Relaxed structures from a DFT study of interstitial H near the interface of amorphous ZrO2 on amorphous Al2O3

They can include metastable forms and reference structures, such as a clean host or a free molecule. Learned potentials proposed many of the starting structures, and made any amorphous part.

A periodic cell (Al52HO158Zr40, charge -1), relaxed in r2SCAN:
251
Lattice="11 0 0 0 11 0 0 0 23.5601" pbc="T T T"
O 0.703 4.524 0.138
Zr 0.019 6.562 0.201
Zr 4.6 2.26 0.44
Zr 1.093 9.474 0.365
O 2.297 0.151 0.52
O 9.584 3.103 0.527
O 3.835 5.364 0.492
O 6.979 7.199 0.561
Zr 8.085 1.803 0.807
O 9.939 8.22 1.037
Zr 7.954 8.886 1.042
Zr 4.431 9.994 1.031
O 4.328 7.734 1.422
O 8.523 10.928 1.384
O 1.404 7.613 1.464
O 0.834 1.94 1.645
O 7.43 4.952 1.601
O 6.239 9.794 1.775
Zr 5.38 5.764 1.918
O 4.29 1.046 1.994
O 4.984 3.648 2.039
O 10.196 5.804 2.127
Zr 10.988 3.798 2.171
O 0.617 9.919 2.328
O 6.914 1.607 2.565
Zr 2.041 0.601 2.747
O 3.21 9.825 2.652
Zr 10.652 8.085 3.003
O 1.62 4.312 3.068
O 8.46 8.95 3.1
Zr 2.941 7.88 3.247
Zr 8.31 5.334 3.408
O 3.927 6.11 3.38
O 6.648 6.688 3.388
Zr 7.41 10.778 3.428
Zr 5.169 2.361 3.615
O 9.493 3.58 3.587
O 1.223 7.035 3.998
O 3.277 1.592 4.109
O 9.06 0.725 4.183
O 6.946 3.919 4.221
O 9.4 6.971 4.363
O 0.97 0.761 4.46
O 6.061 9.577 4.463
Zr 2.663 4.962 4.621
O 4.409 3.893 4.731
Zr 7.478 7.95 4.869
O 10.929 8.982 4.915
Zr 8.351 2.493 5.034
O 6.49 1.434 5.143
O 3.443 8.41 5.111
Zr 10.409 10.829 5.506
O 1.8 3.386 5.65
O 8.497 9.654 5.642
O 7.551 5.974 5.694
Zr 2.348 1.402 5.975
Zr 5.841 4.766 6
Zr 10.969 7.138 5.995
Zr 4.779 9.453 6.139
O 1.648 5.896 6.198
O 4.171 0.426 6.269
O 10.04 1.949 6.269
O 10.231 5.17 6.267
O 4.195 5.94 6.471
O 7.724 3.463 6.713
O 6.512 8.309 6.651
O 1.329 10.84 6.749
O 4.884 3.269 7.209
Zr 0.756 4.131 7.237
O 1.118 8.085 7.427
Zr 5.771 1.428 7.459
Zr 8.526 5.261 7.526
O 9.409 7.311 7.62
Zr 7.828 9.7 7.564
O 9.96 10.461 7.57
O 7.81 0.813 7.656
Zr 2.897 6.905 7.721
O 1.568 2.309 7.91
O 5.837 10.364 7.906
O 6.457 5.306 7.98
O 3.759 8.765 7.956
Zr 9.6 1.601 8.252
O 10.019 3.74 8.417
Zr 0.793 9.878 8.443
O 1.556 5.461 8.576
O 4.007 1.02 8.854
Zr 5.13 4.227 9.052
O 6.215 2.438 9.247
O 4.133 6.07 9.446
O 8.431 9.25 9.441
O 0.043 0.724 9.528
Zr 4.337 10.065 9.538
O 8.632 5.607 9.557
Zr 2.271 1.803 9.789
O 3.239 3.66 9.756
Zr 9.541 7.452 9.847
O 2.232 10.432 9.828
O 0.117 8.717 10.028
O 8.994 2.156 10.127
O 5.804 8.528 10.119
O 2.337 7.43 10.274
Zr 2.141 5.351 10.524
O 0.892 3.663 10.613
Zr 9.614 4.056 10.618
O 5.876 10.99 10.624
O 10.753 6.015 11.018
O 5.536 4.039 11.116
Zr 4.542 7.29 11.095
Zr 7.314 9.645 11.149
Zr 5.669 1.906 11.153
O 3.744 1.586 11.446
Zr 10.214 0.883 11.483
O 3.718 9.13 11.5
O 8.609 7.907 11.577
Zr 1.597 8.974 11.571
O 1.333 1.427 11.761
O 8.235 0.366 11.92
O 8.192 4.355 12.038
O 6.278 6.559 12.123
O 3.314 5.972 12.231
O 10.245 2.778 12.292
Al 6.525 4.823 12.284
O 10.97 10.118 12.287
Al 0.963 3.165 12.355
Al 10.845 6.224 12.8
Al 2.78 1.21 12.918
O 6.475 2.085 12.993
Al 7.698 7.337 13.001
O 1.132 7.459 12.97
O 6.894 9.131 13.021
O 0.877 4.808 13.139
O 2.116 10.487 13.422
Al 8.102 1.283 13.544
O 9.231 6.119 13.545
O 2.27 2.866 13.568
O 4.266 0.632 13.833
O 9.836 0.758 13.834
Al 2.679 6.601 13.806
O 6.624 4.643 14.049
Al 0.318 10.682 14.068
Al 8.422 4.542 14.181
O 3.359 8.2 14.274
O 8.632 2.798 14.442
Al 3.575 10.021 14.447
Al 5.655 1.47 14.458
O 7.033 0.342 14.708
O 7.254 7.467 14.686
Al 1.566 4.091 14.846
O 4.408 5.921 14.768
Al 6.87 9.475 14.793
O 0.847 1.197 15.096
Al 10.226 2.139 15.067
Al 5.436 4.629 15.348
O 1.943 5.83 15.279
O 10.843 3.853 15.433
Al 4.586 7.578 15.449
O 5.14 9.431 15.386
O 10.752 9.676 15.394
O 5.286 2.78 15.632
O 8.444 5.159 15.961
O 8.156 9.241 16.031
O 3.102 10.841 15.979
Al 8.26 7.372 16.119
Al 2.173 1.349 16.237
O 2.39 3.189 16.183
O 10.002 7.084 16.324
H 5.948 7.362 16.281
O 9.624 1.298 16.509
Al 10.236 5.196 16.593
Al 9.24 10.512 16.615
Al 10.969 8.512 16.691
O 5.809 4.948 17.103
Al 2.245 6.317 17.054
O 3.814 7.402 17.068
Al 4.309 10.304 17.232
Al 5.539 2.38 17.415
O 1.434 7.939 17.42
O 5.349 0.677 17.618
O 7.238 2.948 17.649
Al 7.625 4.876 17.593
O 0.694 5.498 17.554
O 7.52 6.948 17.717
Al 8.543 1.788 17.786
Al 5.533 7.515 17.834
O 10.292 9.751 17.837
O 8.008 0.123 17.873
O 2.426 1.546 17.952
Al 2.466 3.39 17.983
O 3.116 5.134 18.149
O 5.505 9.253 18.113
O 9.527 4.459 18.151
O 2.941 10.089 18.423
O 4.373 3.125 18.6
Al 4.831 4.945 18.655
Al 6.771 10.307 18.788
Al 2.104 8.656 18.87
O 1.069 3.543 19.137
Al 0.091 5.08 19.232
O 5.302 6.569 19.295
O 9.191 2.088 19.372
O 7.576 5.144 19.411
Al 10.639 10.378 19.448
Al 2.605 0.522 19.468
Al 8.018 7.007 19.486
O 7.612 8.909 19.604
O 9.74 6.902 19.713
O 0.788 0.643 19.758
Al 8.759 3.852 19.818
O 0.669 9.021 19.881
O 1.088 6.232 20.234
O 3.003 7.923 20.184
O 6.64 0.415 20.279
Al 0.886 2.318 20.39
O 2.653 2.02 20.489
O 5.251 4.435 20.453
Al 3.892 3.216 20.598
Al 0.014 7.586 20.645
O 9.399 10.775 20.608
Al 8.22 1.259 20.694
O 10.2 4.259 20.779
O 3.681 10.666 20.777
O 7.742 2.99 21.016
Al 2.67 6.308 21.018
Al 5.771 6.084 21.081
O 7.243 7.066 21.169
Al 7.2 8.802 21.313
Al 5.223 0.31 21.45
O 2.907 4.532 21.37
Al 3.92 8.916 21.353
O 4.988 2.231 21.61
O 5.604 9.4 21.687
Al 6.317 3.463 21.823
O 4.363 6.936 21.877
O 0.381 2.412 22.112
O 0.09 8.095 22.355
Al 9.454 10.639 22.363
O 8.401 1.031 22.489
O 6.433 5.083 22.504
Al 10.306 3.871 22.57
O 8.316 9.306 22.59
O 2.003 6.402 22.747
O 9.384 5.527 22.974
O 3.122 8.891 23.049
Al 2.472 4.555 23.138
O 0.004 10.958 23.089
O 5.087 0.368 23.238
Al 1.229 1.534 23.473
O 6.53 2.739 23.502
O 2.72 2.782 23.453
Al 7.713 5.703 23.531
Al 3.512 7.089 23.507

A periodic cell (Al52HO158Zr40, charge -1), relaxed in r2SCAN:
251
Lattice="11 0 0 0 11 0 0 0 23.5601" pbc="T T T"
O 0.681 4.52 0.14
Al 3.26 7.14 0.073
Zr 10.997 6.568 0.167
Zr 4.603 2.282 0.426
Zr 1.078 9.473 0.378
O 9.578 3.113 0.531
O 3.712 5.412 0.532
O 2.281 0.156 0.56
O 7.04 7.229 0.558
Zr 8.103 1.791 0.809
O 10.058 8.29 1.047
Zr 8 8.918 1.048
Zr 4.459 9.991 1.03
O 1.631 7.554 1.276
O 4.354 7.776 1.403
O 8.585 10.927 1.375
O 7.423 4.965 1.605
O 0.828 1.946 1.659
O 6.285 9.825 1.757
Zr 5.351 5.803 1.868
O 4.304 1.079 1.98
O 4.99 3.672 2.004
O 10.207 5.864 2.113
Zr 10.994 3.81 2.162
O 0.735 9.819 2.385
O 6.928 1.592 2.541
O 3.309 9.864 2.695
Zr 2.076 0.601 2.755
O 1.617 4.31 3.07
Zr 10.623 8.052 3.051
O 8.478 8.931 3.102
Zr 2.96 7.922 3.254
Zr 8.282 5.329 3.419
O 3.928 6.135 3.355
O 6.628 6.689 3.381
Zr 7.415 10.782 3.47
Zr 5.191 2.362 3.583
O 9.498 3.6 3.58
O 1.235 7.064 3.92
O 9.102 0.735 4.136
O 3.308 1.571 4.119
O 6.946 3.888 4.21
O 9.395 6.954 4.386
O 6.041 9.542 4.444
O 0.978 0.755 4.45
Zr 2.69 4.964 4.602
O 4.423 3.884 4.699
Zr 7.465 7.937 4.862
Zr 8.372 2.477 5.015
O 10.894 8.954 4.961
O 6.534 1.375 5.075
O 3.435 8.394 5.149
Zr 10.408 10.832 5.506
O 8.446 9.713 5.606
O 1.838 3.384 5.659
O 7.565 5.947 5.661
Zr 2.342 1.388 5.973
Zr 5.86 4.734 5.977
O 1.657 5.906 6.147
Zr 10.96 7.138 6.052
Zr 4.792 9.458 6.141
O 4.16 0.422 6.311
O 10.027 1.919 6.269
O 10.247 5.152 6.276
O 4.212 5.921 6.395
O 6.53 8.293 6.646
O 7.753 3.452 6.701
O 1.294 10.835 6.739
O 4.932 3.281 7.205
Zr 0.779 4.133 7.237
O 1.149 8.083 7.436
Zr 5.761 1.426 7.525
Zr 8.54 5.238 7.522
O 9.425 7.298 7.623
Zr 7.834 9.698 7.563
O 9.93 10.441 7.563
O 7.795 0.81 7.682
Zr 2.958 6.887 7.65
O 1.559 2.281 7.91
O 6.479 5.338 7.94
O 5.853 10.331 7.908
O 3.794 8.732 7.951
Zr 9.577 1.607 8.267
O 10.048 3.724 8.428
Zr 0.76 9.861 8.442
O 1.507 5.53 8.534
O 4.094 1.028 8.917
Zr 5.166 4.298 9.062
O 6.249 2.466 9.239
O 4.071 6.079 9.404
O 10.976 0.693 9.538
O 8.4 9.224 9.467
Zr 4.338 10.028 9.541
O 3.281 3.626 9.635
O 8.633 5.567 9.559
O 2.224 10.502 9.701
Zr 2.279 1.777 9.781
Zr 9.534 7.417 9.899
O 8.962 2.174 10.142
O 0.134 8.681 10.054
O 5.738 8.48 10.3
Zr 2.237 5.296 10.44
O 2.383 7.412 10.537
O 0.931 3.667 10.634
Zr 9.634 4.052 10.64
O 5.921 10.967 10.619
Zr 5.643 1.883 11.102
O 5.613 4.03 11.089
O 10.678 6.018 11.106
Zr 7.319 9.587 11.179
O 3.713 1.675 11.445
Zr 4.419 7.401 11.41
O 3.641 9.348 11.423
Zr 10.202 0.847 11.487
O 8.529 7.812 11.574
O 1.321 1.394 11.748
Zr 1.575 8.971 11.652
O 8.244 0.322 11.961
O 8.26 4.423 12.159
O 3.274 5.619 12.164
O 6.245 6.511 12.225
O 10.237 2.742 12.272
Al 6.532 4.787 12.321
O 10.929 10.083 12.33
Al 0.953 3.151 12.37
Al 2.777 1.172 12.9
Al 10.834 6.248 12.875
O 6.478 2.068 12.956
O 1.19 7.42 13.043
Al 7.636 7.294 13.088
O 7.074 9.048 13.137
O 0.744 4.755 13.235
Al 8.115 1.303 13.548
O 3.951 7.799 13.485
O 2.088 10.492 13.456
O 2.22 2.818 13.605
O 4.284 0.542 13.715
O 9.167 6.267 13.688
Al 2.796 6.397 13.723
O 9.855 0.757 13.867
O 6.639 4.529 14.084
Al 0.322 10.664 14.107
Al 8.431 4.517 14.156
Al 5.602 1.436 14.388
O 8.66 2.788 14.478
Al 3.511 9.992 14.57
O 7.018 0.394 14.732
O 4.375 5.666 14.663
Al 6.834 9.61 14.792
Al 1.528 4.078 14.859
O 6.823 7.235 14.855
Al 4.939 7.41 15.006
Al 10.237 2.099 15.123
O 0.858 1.159 15.194
O 1.966 5.825 15.238
O 5.146 9.317 15.232
Al 5.41 4.471 15.337
H 2.61 8.822 15.274
O 10.738 9.627 15.407
O 10.837 3.81 15.508
O 5.244 2.659 15.649
O 8.174 9.141 15.855
O 3.376 0.146 15.991
O 8.447 5.176 15.979
Al 8.201 7.279 16.068
O 2.412 3.25 16.207
Al 2.214 1.439 16.262
O 9.979 7.067 16.392
O 9.62 1.194 16.515
Al 10.266 5.19 16.614
Al 9.28 10.384 16.558
O 4.269 7.216 16.71
Al 0.067 8.445 16.678
Al 2.358 6.289 16.96
O 5.835 4.813 17.078
Al 4.248 10.425 17.346
Al 5.528 2.363 17.443
O 1.588 7.886 17.416
Al 7.629 4.673 17.513
O 0.765 5.478 17.515
O 7.266 2.842 17.587
O 7.298 7.11 17.62
Al 8.528 1.644 17.777
O 10.334 9.678 17.826
O 7.999 10.979 17.82
O 5.393 0.684 17.856
Al 5.537 7.573 17.881
O 2.463 1.596 17.989
Al 2.506 3.445 17.998
O 9.596 4.412 18.144
O 3.187 5.193 18.137
O 5.418 9.29 18.077
O 2.829 10.118 18.397
O 4.385 3.155 18.637
Al 4.899 4.968 18.663
Al 6.691 10.348 18.796
Al 2.053 8.665 18.914
O 1.138 3.558 19.167
Al 0.142 5.05 19.19
O 9.139 2.062 19.349
O 7.578 5.128 19.252
O 5.293 6.602 19.316
Al 7.903 7.014 19.422
Al 10.628 10.383 19.425
Al 2.585 0.543 19.495
O 7.471 8.9 19.609
O 9.628 6.965 19.666
O 0.767 0.667 19.75
Al 8.783 3.857 19.784
O 0.635 9.023 19.901
O 1.047 6.271 20.169
O 3.012 7.93 20.16
O 6.647 0.425 20.315
Al 0.904 2.334 20.416
O 2.66 2.009 20.543
O 5.284 4.466 20.474
Al 3.906 3.223 20.595
Al 10.922 7.578 20.612
O 9.38 10.763 20.578
Al 8.212 1.274 20.712
O 3.699 10.643 20.738
O 10.223 4.25 20.753
O 7.769 3.045 21.025
Al 2.631 6.323 20.993
Al 5.678 6.117 21.177
O 7.201 7.019 21.159
O 2.911 4.543 21.337
Al 7.173 8.768 21.337
Al 3.91 8.885 21.39
Al 5.215 0.308 21.454
O 5.006 2.248 21.602
O 5.589 9.389 21.741
Al 6.329 3.485 21.837
O 4.274 6.966 21.93
O 0.372 2.417 22.123
O 0.009 8.077 22.319
Al 9.466 10.625 22.332
O 8.431 1.033 22.482
Al 10.29 3.867 22.566
O 6.353 5.097 22.589
O 8.323 9.296 22.576
O 1.906 6.368 22.656
O 9.364 5.513 22.948
O 3.057 8.932 23.039
Al 2.442 4.559 23.112
O 0.013 10.957 23.064
O 5.057 0.383 23.229
O 2.714 2.789 23.438
Al 1.227 1.538 23.488
O 6.55 2.723 23.49
Al 7.707 5.704 23.542

A periodic cell (Al52HO158Zr40, net moment 1 μB), relaxed in r2SCAN:
251
Lattice="11 0 0 0 11 0 0 0 23.5601" pbc="T T T"
O 0.68 4.521 0.122
Zr -0.001 6.579 0.13
Al 3.265 7.141 0.08
Zr 4.592 2.248 0.424
Zr 1.1 9.477 0.384
O 9.581 3.106 0.504
O 3.704 5.408 0.534
O 7.1 7.275 0.509
O 2.285 0.167 0.572
Zr 8.109 1.79 0.812
O 10.103 8.305 1.023
Zr 8.048 8.942 1.04
Zr 4.481 9.987 1.049
O 1.654 7.549 1.259
O 4.367 7.762 1.415
O 8.601 10.954 1.427
O 7.404 4.977 1.593
O 0.818 1.947 1.65
O 6.315 9.827 1.746
Zr 5.313 5.778 1.886
O 4.345 1.058 1.987
O 4.969 3.662 2.005
Zr 10.985 3.818 2.147
O 10.207 5.883 2.096
O 0.748 9.794 2.393
O 6.954 1.613 2.582
O 3.308 9.864 2.691
Zr 2.059 0.596 2.757
O 1.608 4.329 3.041
Zr 10.615 8.021 3.051
O 8.496 8.92 3.093
Zr 2.939 7.919 3.234
Zr 8.249 5.316 3.408
O 3.909 6.13 3.373
O 6.613 6.684 3.373
Zr 7.421 10.78 3.464
Zr 5.182 2.381 3.593
O 9.474 3.592 3.56
O 1.23 7.014 3.923
O 3.283 1.602 4.09
O 9.083 0.727 4.204
O 6.916 3.9 4.222
O 9.36 6.93 4.387
O 6.038 9.555 4.442
O 0.969 0.729 4.461
Zr 2.622 4.992 4.608
O 4.373 3.902 4.715
Zr 7.433 7.932 4.85
Zr 8.355 2.487 5.03
O 10.899 8.931 4.964
O 6.502 1.403 5.122
O 3.4 8.402 5.118
Zr 10.407 10.809 5.533
O 1.744 3.387 5.586
O 8.46 9.657 5.606
O 7.486 5.952 5.708
Zr 2.348 1.415 5.956
Zr 5.77 4.75 6.02
Zr 10.897 7.109 6.055
Zr 4.747 9.425 6.14
O 10.172 5.114 6.239
O 1.589 5.885 6.217
O 4.156 0.407 6.251
O 10.036 1.925 6.323
O 4.138 5.919 6.489
O 6.484 8.282 6.629
O 7.683 3.428 6.71
O 1.318 10.854 6.76
O 4.818 3.234 7.221
Zr 0.721 4.09 7.203
Zr 5.748 1.398 7.446
Zr 8.473 5.226 7.497
O 1.084 8.054 7.488
Zr 7.797 9.682 7.538
O 9.421 7.241 7.597
O 9.93 10.411 7.59
O 7.774 0.788 7.661
Zr 2.847 6.867 7.779
O 1.694 2.358 7.87
O 5.818 10.329 7.888
O 6.404 5.241 8.011
O 3.758 8.717 7.987
Zr 9.532 1.582 8.297
O 9.96 3.724 8.413
Zr 0.807 9.873 8.436
O 1.519 5.363 8.61
O 4.042 0.957 8.843
Zr 5.067 4.173 9.074
O 6.207 2.412 9.229
O 0.138 0.801 9.406
O 8.313 9.054 9.36
O 4.109 6.032 9.451
O 8.586 5.609 9.552
Zr 4.411 9.995 9.57
Zr 2.345 1.724 9.729
Zr 9.523 7.468 9.845
O 2.261 10.373 9.829
O 3.155 3.636 9.928
O 0.044 8.826 10.093
O 5.826 8.482 10.173
O 9.067 2.193 10.271
O 2.231 7.369 10.258
Zr 9.589 4.151 10.549
Zr 2.022 5.325 10.602
O 6.033 10.956 10.606
O 0.616 3.657 10.762
O 5.693 4.024 11.095
O 10.693 6.063 11.066
Zr 4.599 7.217 11.076
Zr 5.79 1.86 11.172
Zr 7.535 9.714 11.193
Zr 10.276 0.735 11.352
O 3.879 1.492 11.43
O 3.718 9.043 11.449
O 1.424 1.414 11.625
O 8.583 7.868 11.594
Zr 1.613 8.939 11.561
O 8.347 0.373 12.166
O 8.374 4.338 12.209
O 3.282 5.909 12.208
O 6.299 6.521 12.193
Al 6.638 4.787 12.311
Al 0.856 3.024 12.434
O 10.937 10.121 12.419
Al 2.829 1.211 12.85
Al 10.793 6.252 12.855
O 6.515 2.085 13.04
O 10.417 2.124 12.958
O 1.166 7.413 12.976
Al 7.639 7.37 13.09
O 0.691 4.726 13.159
O 7.062 9.113 13.151
O 2.19 10.483 13.308
O 2.262 2.851 13.534
Al 8.167 1.232 13.709
O 9.145 6.293 13.684
Al 2.784 6.6 13.794
O 4.25 0.682 13.911
O 6.69 4.642 14.073
O 3.569 8.194 14.125
Al 0.352 10.665 14.085
Al 8.468 4.499 14.214
Al 3.626 10.014 14.371
Al 5.638 1.543 14.497
O 9.603 0.222 14.616
O 8.619 2.744 14.587
O 4.427 5.9 14.668
O 6.984 0.427 14.844
Al 1.538 4.077 14.803
Al 6.891 9.636 14.838
O 6.806 7.393 14.921
O 0.862 1.131 15.079
Al 10.265 2.115 15.089
O 1.971 5.814 15.223
Al 4.92 7.566 15.19
Al 5.45 4.662 15.316
O 0.653 9.315 15.291
O 10.818 3.879 15.431
O 5.191 9.493 15.412
O 5.238 2.89 15.588
H 1.529 9.623 15.645
O 8.294 9.206 15.865
O 2.961 10.655 15.925
O 8.426 5.21 15.993
O 2.355 3.164 16.15
Al 8.201 7.364 16.118
Al 2.208 1.306 16.2
O 9.964 7.099 16.39
Al 9.175 10.726 16.405
Al 10.219 5.166 16.608
O 9.785 1.49 16.709
Al 0.036 8.431 16.746
O 4.317 7.436 16.856
Al 2.222 6.229 16.974
O 5.845 4.965 17.078
Al 4.338 10.261 17.129
O 5.177 0.771 17.279
Al 5.478 2.429 17.342
O 1.61 7.879 17.382
Al 7.616 4.713 17.544
O 0.687 5.483 17.522
O 7.196 2.911 17.626
O 10.364 9.889 17.555
O 7.346 7.176 17.69
O 7.991 0.147 17.779
Al 8.556 1.833 17.834
O 2.471 1.522 17.909
Al 2.499 3.367 17.945
O 3.164 5.17 18.04
Al 5.606 7.663 18.009
O 9.537 4.387 18.128
O 5.59 9.403 18.169
O 2.991 10.056 18.383
O 4.372 3.174 18.588
Al 4.864 5.007 18.631
Al 2.121 8.661 18.876
Al 6.941 10.282 18.879
O 1.125 3.538 19.122
Al 0.126 5.052 19.216
O 7.58 5.164 19.288
Al 10.635 10.441 19.273
Al 2.665 0.502 19.428
O 9.143 2.137 19.424
O 5.249 6.624 19.36
Al 7.995 6.986 19.46
O 9.721 6.864 19.622
O 0.835 0.627 19.706
O 7.689 8.883 19.68
O 0.568 8.997 19.675
Al 8.775 3.909 19.839
O 1.112 6.265 20.129
O 2.975 7.968 20.214
O 6.671 0.466 20.251
Al 0.952 2.294 20.371
O 5.298 4.462 20.447
O 2.709 2.004 20.45
O 9.421 10.811 20.494
Al 3.931 3.228 20.569
Al 10.988 7.582 20.553
Al 8.223 1.326 20.738
O 10.236 4.311 20.757
O 3.716 10.651 20.752
Al 2.659 6.33 21.007
O 7.796 3.092 21.105
Al 5.682 6.109 21.173
O 7.226 6.996 21.156
O 2.933 4.539 21.331
Al 5.24 0.309 21.431
Al 7.23 8.729 21.387
Al 3.935 8.904 21.401
O 5.023 2.243 21.586
O 5.643 9.391 21.672
Al 6.32 3.493 21.865
O 4.29 6.973 21.937
O 0.392 2.415 22.074
Al 9.528 10.628 22.246
O 0.049 8.093 22.252
O 8.449 1.001 22.478
Al 10.303 3.867 22.548
O 6.334 5.106 22.601
O 1.913 6.365 22.65
O 8.398 9.309 22.563
O 9.365 5.52 22.945
O 0.044 10.96 23.036
Al 2.444 4.552 23.103
O 3.093 8.941 23.054
O 5.063 0.358 23.21
O 2.712 2.779 23.421
Al 1.222 1.538 23.475
O 6.536 2.708 23.508
Al 7.706 5.718 23.537
